Relaxed structures: TiN(001) on MgAl2O4(001) (spinel structure)

The metal film is strained to fit the substrate, and the learned potential PET-MAD placed it. DFT then relaxed the substrate's upper half and the film's two nearest planes, with the rest of the film rigid.

The substrate's slab alone (16 Al, 8 Mg and 32 O atoms), relaxed in r2SCAN+rVV10:
56
Lattice="5.7061 5.7061 0 -5.7061 5.7061 0 0 0 25.8019" pbc="T T F"
O 0 2.95 5.5
O 0.004 5.427 5.535
O -0.007 8.838 5.535
O -0.004 11.315 5.502
Mg -1.418 1.421 5.718
Mg 1.419 1.432 5.716
O -2.769 3.023 5.719
O 2.767 3.025 5.738
O -2.94 5.535 5.719
O 2.936 5.534 5.738
Al -1.378 4.291 5.783
Al 1.39 4.299 5.802
Al -1.391 9.967 5.802
Al 1.378 9.973 5.784
Mg -0.001 7.133 6.464
O -4.114 4.265 7.608
O -1.593 4.294 7.608
O 1.6 4.295 7.634
O 4.105 4.264 7.634
Al -2.826 5.7 7.714
O -4.065 7.128 7.731
O 4.064 7.136 7.731
Al 2.826 8.565 7.715
Al 2.828 5.705 7.757
O -1.541 7.128 7.762
O 1.539 7.137 7.762
Al -2.83 8.56 7.757
Mg 0 4.28 8.686
Mg 0 9.986 8.686
Al -1.424 1.452 9.616
O -2.848 5.819 9.613
O 2.85 5.922 9.643
Al -4.28 7.108 9.617
O -2.849 8.345 9.644
O 2.849 8.446 9.612
O 0.015 0.173 9.741
O -0.015 2.679 9.74
Al -1.42 7.106 9.66
Al 1.422 7.16 9.658
O -0.014 5.872 9.767
O 0.015 8.394 9.767
Mg -2.852 4.28 10.908
O -1.254 1.345 11.636
O 1.255 1.511 11.635
Al -0.019 2.888 11.571
Al -0.008 5.656 11.59
Al 0.015 8.608 11.591
Al 0.02 11.376 11.572
Mg 2.849 2.861 11.658
Mg 2.861 5.698 11.657
O 1.258 7.046 11.654
O -1.254 7.22 11.655
O -1.147 4.276 11.838
O 1.148 9.991 11.84
O 1.33 4.278 11.869
O -1.328 9.99 11.871

The strained film alone (32 N and 32 Ti atoms), relaxed in r2SCAN+rVV10:
64
Lattice="5.7061 5.7061 0 -5.7061 5.7061 0 0 0 25.8019" pbc="T T F"
N -0.701 1.918 13.833
N -3.554 4.771 13.833
N -0.701 4.771 13.833
N 2.152 4.771 13.833
N -3.554 7.624 13.833
N -0.701 7.624 13.833
N 2.152 7.624 13.833
N -0.701 10.477 13.833
Ti -2.128 3.344 14.017
Ti 0.725 3.344 14.017
Ti -4.981 6.197 14.017
Ti -2.128 6.197 14.017
Ti 0.725 6.197 14.017
Ti 3.578 6.197 14.017
Ti -2.128 9.05 14.017
Ti 0.725 9.05 14.017
Ti -0.701 1.918 16.048
Ti -3.554 4.771 16.048
Ti -0.701 4.771 16.048
Ti 2.152 4.771 16.048
Ti -3.554 7.624 16.048
Ti -0.701 7.624 16.048
Ti 2.152 7.624 16.048
Ti -0.701 10.477 16.048
N -2.128 3.344 16.089
N 0.725 3.344 16.089
N -4.981 6.198 16.089
N -2.128 6.198 16.089
N 0.725 6.198 16.089
N 3.578 6.198 16.089
N -2.128 9.05 16.089
N 0.725 9.05 16.089
N -0.701 1.918 18.264
Ti -2.128 3.345 18.264
Ti 0.725 3.345 18.264
N -3.554 4.771 18.264
N -0.701 4.771 18.264
N 2.152 4.771 18.264
Ti -4.981 6.198 18.264
Ti -2.128 6.198 18.264
Ti 0.725 6.198 18.264
Ti 3.578 6.198 18.264
N -3.554 7.624 18.264
N -0.701 7.624 18.264
N 2.152 7.624 18.264
Ti -2.128 9.051 18.264
Ti 0.726 9.051 18.264
N -0.701 10.477 18.264
Ti -0.701 1.918 20.377
N -2.128 3.345 20.377
N 0.725 3.345 20.377
Ti -3.554 4.771 20.377
Ti -0.701 4.771 20.377
Ti 2.152 4.771 20.377
N -4.981 6.198 20.377
N -2.128 6.198 20.377
N 0.725 6.198 20.377
N 3.578 6.198 20.377
Ti -3.554 7.624 20.377
Ti -0.701 7.624 20.377
Ti 2.152 7.624 20.377
N -2.128 9.051 20.377
N 0.726 9.051 20.377
Ti -0.701 10.477 20.377
